Relaxed crystal structures

CaHfO3 (R-3), relaxed in HSE06:
{"group": "R-3", "cell": {"a": 5.543, "c": 15.269}, "sites": [["Ca", "6c", 0, 0, 0.3617], ["Hf", "6c", 0, 0, 0.1511], ["O", "18f", 0.3129, 0.0372, 0.2428]]}
